Relaxed surfaces of Pr2Ni3Ga (R-3m)

Miller indices refer to the conventional cell with roughly a = 5.5 Å, c = 11.8 Å. A slab's termination, or an adsorbate's site, needn't be the most stable one. Unless it was free, the lattice is the bulk crystal's, which may come from another functional.

A (0001) slab (6 Ga, 18 Ni and 12 Pr atoms), relaxed in RPBE with the first 16 atoms held:
36
Lattice="5.5097 0 0 0 9.543 0 0 0 28.1539" pbc="T T F"
Pr 0 3.181 11.978
Pr 2.755 7.953 11.978
Ga 0 0 12.507
Ga 2.755 4.772 12.507
Pr 2.755 1.591 13.035
Pr 0 6.362 13.035
Ni 0 1.591 14.606
Ni 1.377 3.976 14.606
Ni 4.132 3.976 14.606
Ni 2.755 6.362 14.606
Ni 1.377 8.748 14.606
Ni 4.132 8.748 14.606
Pr 2.755 1.591 16.176
Pr 0 6.362 16.176
Ga 0 3.181 16.705
Ga 2.755 7.953 16.705
Pr 0 0.04 8.039
Ga 2.755 1.546 8.586
Ga 0 6.404 8.611
Pr 0 3.436 8.668
Pr 2.755 7.384 8.662
Ni 1.333 0.796 10.448
Ni 4.176 0.796 10.448
Ni 2.755 3.223 10.413
Ni 1.427 5.474 10.431
Ni 4.083 5.474 10.431
Ni 0 8.014 10.456
Pr 0 0.001 17.154
Pr 2.755 4.729 18.28
Ni 0 5.064 18.62
Ni 1.334 2.066 18.673
Ni 4.176 2.066 18.673
Ni 1.284 7.365 18.696
Ni 4.226 7.365 18.696
Ni 2.755 9.505 18.766
Pr 0 9.394 20.379

A (0001) slab (6 Ga, 18 Ni and 12 Pr atoms), relaxed in RPBE with the first 17 atoms held:
36
Lattice="5.5097 0 0 0 9.543 0 0 0 28.1539" pbc="T T F"
Pr 0 0.04 6.789
Ga 2.755 1.546 7.336
Pr 0 3.436 7.418
Ga 0 6.404 7.361
Pr 2.755 7.384 7.412
Ni 1.333 0.796 9.198
Ni 4.176 0.796 9.198
Ni 2.755 3.223 9.163
Ni 1.427 5.474 9.181
Ni 4.083 5.474 9.181
Ni 0 8.014 9.206
Pr 0 3.181 10.728
Pr 2.755 7.953 10.728
Ga 0 0 11.257
Ga 2.755 4.772 11.257
Pr 2.755 1.591 11.785
Pr 0 6.362 11.785
Ni 0 1.8 13.178
Ni 1.305 4.038 13.208
Ni 4.205 4.038 13.208
Ni 1.375 8.644 13.217
Ni 4.134 8.644 13.217
Ni 2.755 6.247 13.371
Ga 2.755 7.97 15.165
Pr 2.755 2.848 15.306
Pr 0 5.981 15.294
Pr 0 0.348 15.564
Ni 2.755 0.12 17.069
Ni 1.326 7.749 17.205
Ni 4.184 7.749 17.205
Ni 1.515 2.045 17.716
Ni 3.994 2.045 17.716
Ga 0 3.8 18.109
Pr 2.755 5.402 18.349
Ni 0 6.124 18.329
Pr 0 9.502 18.999

A (0001) slab (6 Ga, 18 Ni and 12 Pr atoms), relaxed in RPBE with the first 19 atoms held:
36
Lattice="5.5097 0 0 0 9.543 0 0 0 28.1539" pbc="T T F"
Pr 0 9.394 6.525
Ni 2.755 9.505 8.138
Ni 1.334 2.066 8.231
Ni 4.176 2.066 8.231
Ni 1.284 7.365 8.208
Ni 4.226 7.365 8.208
Ni 0 5.064 8.284
Pr 2.755 4.729 8.624
Pr 0 0.001 9.75
Ga 0 3.181 10.199
Ga 2.755 7.953 10.199
Pr 2.755 1.591 10.728
Pr 0 6.362 10.728
Ni 0 1.591 12.298
Ni 1.377 3.976 12.298
Ni 4.132 3.976 12.298
Ni 2.755 6.362 12.298
Ni 1.377 8.748 12.298
Ni 4.132 8.748 12.298
Pr 0 6.525 13.928
Pr 2.755 1.404 13.95
Ga 2.755 4.811 14.242
Ga 0 0.01 14.334
Pr 0 3.22 14.764
Pr 2.755 7.924 16.075
Ni 1.425 5.256 16.379
Ni 4.084 5.256 16.379
Ni 0 8.175 16.422
Ni 1.247 0.929 16.534
Ni 4.263 0.929 16.534
Ni 2.755 3.125 16.569
Pr 0 3.058 18.127
Ga 0 6.34 18.064
Ga 2.755 1.386 18.472
Pr 2.755 5.21 18.904
Pr 0 9.198 19

A (0001) slab with S added as an adsorbate (12 Ga, 36 Ni, 24 Pr and 1 S atoms), relaxed in RPBE with the first 38 atoms held:
73
Lattice="5.5097 9.543 0 -5.5097 9.543 0 0 0 28.1539" pbc="T T F"
Pr 0 9.394 6.525
Pr 0 18.937 6.525
Ni -2.755 9.505 8.138
Ni 2.755 9.505 8.138
Ni -4.226 7.365 8.208
Ni -1.284 7.365 8.208
Ni 1.284 7.365 8.208
Ni 4.226 7.365 8.208
Ni -4.176 11.609 8.231
Ni -1.334 11.609 8.231
Ni 1.334 11.609 8.231
Ni 4.176 11.609 8.231
Ni 0 5.064 8.284
Ni 0 14.607 8.284
Pr -2.755 14.272 8.624
Pr 2.755 14.272 8.624
Pr 0 0.001 9.75
Pr 0 9.544 9.75
Ga 0 3.181 10.199
Ga -2.755 7.953 10.199
Ga 2.755 7.953 10.199
Ga 0 12.724 10.199
Pr 0 6.362 10.728
Pr -2.755 11.134 10.728
Pr 2.755 11.134 10.728
Pr 0 15.905 10.728
Ni 0 1.591 12.298
Ni -1.377 3.976 12.298
Ni 1.377 3.976 12.298
Ni -2.755 6.362 12.298
Ni 2.755 6.362 12.298
Ni -4.132 8.748 12.298
Ni -1.377 8.748 12.298
Ni 1.377 8.748 12.298
Ni 4.132 8.748 12.298
Ni 0 11.134 12.298
Ni -1.377 13.519 12.298
Ni 1.377 13.519 12.298
Pr -2.755 10.969 13.917
Pr 0.045 6.534 13.95
Pr 2.755 10.921 13.97
Pr -0.045 16.077 13.95
Ga -2.755 4.795 14.233
Ga 2.755 4.8 14.225
Ga -5.491 9.555 14.331
Ga -0.018 9.555 14.331
Pr 0.008 3.224 14.776
Pr -0.008 12.767 14.776
Pr -2.755 7.904 15.821
Pr 2.755 7.962 16.271
Ni -1.469 5.244 16.422
Ni 1.423 5.294 16.353
Ni -2.755 12.74 16.4
Ni -1.423 14.837 16.353
Ni 1.469 14.787 16.422
Ni -0.061 8.206 16.461
Ni 1.175 10.447 16.539
Ni 4.335 10.447 16.539
Ni -4.193 10.483 16.531
Ni -1.316 10.483 16.531
Ni 2.755 12.621 16.539
Ni 0.061 17.749 16.461
Ga 0.041 6.342 18.04
Ga -0.041 15.885 18.04
Pr -0.236 3.079 18.131
Pr 0.236 12.622 18.131
Ga 2.755 10.702 18.428
Ga -2.755 11.313 18.362
Pr 2.755 5.015 18.858
Pr -5.012 9.134 19.146
Pr -0.498 9.134 19.146
Pr -2.755 5.686 19.178
S -2.755 8.114 20.478

A (0001) slab with S added as an adsorbate (12 Ga, 36 Ni, 24 Pr and 1 S atoms), relaxed in RPBE with the first 38 atoms held:
73
Lattice="5.5097 9.543 0 -5.5097 9.543 0 0 0 28.1539" pbc="T T F"
Pr 0 9.394 6.525
Pr 0 18.937 6.525
Ni -2.755 9.505 8.138
Ni 2.755 9.505 8.138
Ni -4.226 7.365 8.208
Ni -1.284 7.365 8.208
Ni 1.284 7.365 8.208
Ni 4.226 7.365 8.208
Ni -4.176 11.609 8.231
Ni -1.334 11.609 8.231
Ni 1.334 11.609 8.231
Ni 4.176 11.609 8.231
Ni 0 5.064 8.284
Ni 0 14.607 8.284
Pr -2.755 14.272 8.624
Pr 2.755 14.272 8.624
Pr 0 0.001 9.75
Pr 0 9.544 9.75
Ga 0 3.181 10.199
Ga -2.755 7.953 10.199
Ga 2.755 7.953 10.199
Ga 0 12.724 10.199
Pr 0 6.362 10.728
Pr -2.755 11.134 10.728
Pr 2.755 11.134 10.728
Pr 0 15.905 10.728
Ni 0 1.591 12.298
Ni -1.377 3.976 12.298
Ni 1.377 3.976 12.298
Ni -2.755 6.362 12.298
Ni 2.755 6.362 12.298
Ni -4.132 8.748 12.298
Ni -1.377 8.748 12.298
Ni 1.377 8.748 12.298
Ni 4.132 8.748 12.298
Ni 0 11.134 12.298
Ni -1.377 13.519 12.298
Ni 1.377 13.519 12.298
Pr -0.001 6.526 14.001
Pr -2.765 10.948 13.997
Pr 2.763 10.934 13.997
Pr 0.001 16.067 14.003
Ga -0.005 9.573 14.243
Ga -2.727 14.348 14.181
Ga 2.726 14.346 14.182
Ga 0.002 0.039 14.302
Pr -0.004 3.248 14.806
Pr 0.002 12.71 14.775
Pr -2.737 7.89 16.089
Pr 2.743 7.876 16.09
Ni -1.746 5.024 16.42
Ni 1.743 5.011 16.421
Ni 0.007 8.456 16.378
Ni -1.359 14.584 16.392
Ni 1.355 14.592 16.393
Ni 0.001 17.884 16.412
Ni -4.281 10.517 16.602
Ni -1.221 10.511 16.583
Ni 1.236 10.51 16.587
Ni 4.274 10.514 16.603
Ni -2.69 12.501 16.754
Ni 2.692 12.51 16.751
Ga 0.002 6.308 17.285
Ga -0.007 15.913 17.884
Pr -0.003 3.122 18.234
Pr 0 12.574 18.245
Ga -2.741 10.7 18.538
Ga 2.744 10.709 18.543
Pr -2.697 5.529 18.997
Pr 2.692 5.519 18.998
Pr 0.003 8.895 19.079
Pr 0 18.634 19.065
S -0.001 6.011 19.946

A (0001) slab with S added as an adsorbate (12 Ga, 36 Ni, 24 Pr and 1 S atoms), relaxed in RPBE with the first 38 atoms held:
73
Lattice="5.5097 9.543 0 -5.5097 9.543 0 0 0 28.1539" pbc="T T F"
Pr 0 9.394 6.525
Pr 0 18.937 6.525
Ni -2.755 9.505 8.138
Ni 2.755 9.505 8.138
Ni -4.226 7.365 8.208
Ni -1.284 7.365 8.208
Ni 1.284 7.365 8.208
Ni 4.226 7.365 8.208
Ni -4.176 11.609 8.231
Ni -1.334 11.609 8.231
Ni 1.334 11.609 8.231
Ni 4.176 11.609 8.231
Ni 0 5.064 8.284
Ni 0 14.607 8.284
Pr -2.755 14.272 8.624
Pr 2.755 14.272 8.624
Pr 0 0.001 9.75
Pr 0 9.544 9.75
Ga 0 3.181 10.199
Ga -2.755 7.953 10.199
Ga 2.755 7.953 10.199
Ga 0 12.724 10.199
Pr 0 6.362 10.728
Pr -2.755 11.134 10.728
Pr 2.755 11.134 10.728
Pr 0 15.905 10.728
Ni 0 1.591 12.298
Ni -1.377 3.976 12.298
Ni 1.377 3.976 12.298
Ni -2.755 6.362 12.298
Ni 2.755 6.362 12.298
Ni -4.132 8.748 12.298
Ni -1.377 8.748 12.298
Ni 1.377 8.748 12.298
Ni 4.132 8.748 12.298
Ni 0 11.134 12.298
Ni -1.377 13.519 12.298
Ni 1.377 13.519 12.298
Pr -0.277 6.473 13.99
Pr -2.714 10.876 13.983
Pr 0.212 16.084 13.981
Ga 0.014 0.045 14.241
Ga 0.028 9.519 14.238
Ga -2.754 14.311 14.163
Ga 2.703 14.295 14.224
Pr 2.761 11.115 14.579
Pr 0.117 3.269 14.817
Pr 2.751 7.796 14.835
Pr -0.113 12.814 14.826
Pr -2.777 7.974 16.058
Ni 1.541 5.551 16.305
Ni -2.822 12.88 16.301
Ni -1.482 14.981 16.307
Ni 0.425 8.137 16.388
Ni -4.528 10.648 16.388
Ni 1.308 14.657 16.395
Ni -1.874 4.328 16.495
Ni 4.665 9.001 16.517
Ni -0.098 10.549 16.507
Ni 2.275 9.756 17.178
Ni 4.172 11.453 17.23
Ni 1.76 12.226 17.221
Ga -0.495 6.234 17.505
Ga -2.428 10.789 17.529
Ga 0.114 16.398 17.522
Pr 0.855 3.611 18.48
Pr 2.677 7.025 18.486
Pr -0.802 13.267 18.483
Pr -0.07 9.399 18.908
Pr -5.353 9.599 18.919
Pr 2.653 14.394 18.907
Ga 2.741 11.089 19.228
S 2.746 4.795 20.206

A (0001) slab (12 Ga, 36 Ni and 24 Pr atoms), relaxed in RPBE with the first 38 atoms held:
72
Lattice="5.5097 9.543 0 -5.5097 9.543 0 0 0 28.1539" pbc="T T F"
Pr 0 9.394 6.525
Pr 0 18.937 6.525
Ni -2.755 9.505 8.138
Ni 2.755 9.505 8.138
Ni -4.226 7.365 8.208
Ni -1.284 7.365 8.208
Ni 1.284 7.365 8.208
Ni 4.226 7.365 8.208
Ni -4.176 11.609 8.231
Ni -1.334 11.609 8.231
Ni 1.334 11.609 8.231
Ni 4.176 11.609 8.231
Ni 0 5.064 8.284
Ni 0 14.607 8.284
Pr -2.755 14.272 8.624
Pr 2.755 14.272 8.624
Pr 0 0.001 9.75
Pr 0 9.544 9.75
Ga 0 3.181 10.199
Ga -2.755 7.953 10.199
Ga 2.755 7.953 10.199
Ga 0 12.724 10.199
Pr 0 6.362 10.728
Pr -2.755 11.134 10.728
Pr 2.755 11.134 10.728
Pr 0 15.905 10.728
Ni 0 1.591 12.298
Ni -1.377 3.976 12.298
Ni 1.377 3.976 12.298
Ni -2.755 6.362 12.298
Ni 2.755 6.362 12.298
Ni -4.132 8.748 12.298
Ni -1.377 8.748 12.298
Ni 1.377 8.748 12.298
Ni 4.132 8.748 12.298
Ni 0 11.134 12.298
Ni -1.377 13.519 12.298
Ni 1.377 13.519 12.298
Pr -2.755 11.12 13.886
Pr 0.187 6.47 13.964
Pr 2.755 10.931 13.962
Pr -0.187 16.013 13.964
Ga 0.007 9.54 14.312
Ga 5.502 9.54 14.312
Ga -2.755 14.308 14.3
Ga 2.755 14.304 14.279
Pr 0.022 3.182 14.896
Pr -2.755 7.956 14.909
Pr -0.022 12.725 14.896
Pr 2.755 7.95 16.29
Ni -1.421 5.532 16.391
Ni 2.755 12.762 16.391
Ni 1.421 15.075 16.391
Ni 1.429 5.23 16.463
Ni -0.269 8.154 16.468
Ni -4.057 10.373 16.525
Ni -1.453 10.373 16.525
Ni 1.056 10.464 16.466
Ni 4.453 10.464 16.466
Ni -2.755 12.628 16.524
Ni -1.429 14.773 16.463
Ni 0.269 17.697 16.468
Ga 0.233 6.487 18.172
Ga 2.755 10.841 18.172
Ga -0.233 16.03 18.172
Pr -0.565 3.491 18.255
Pr -2.755 7.301 18.258
Pr 0.565 13.034 18.255
Ga -2.755 11.115 18.517
Pr 2.755 4.773 18.947
Pr 0.018 9.522 18.961
Pr 5.492 9.522 18.961
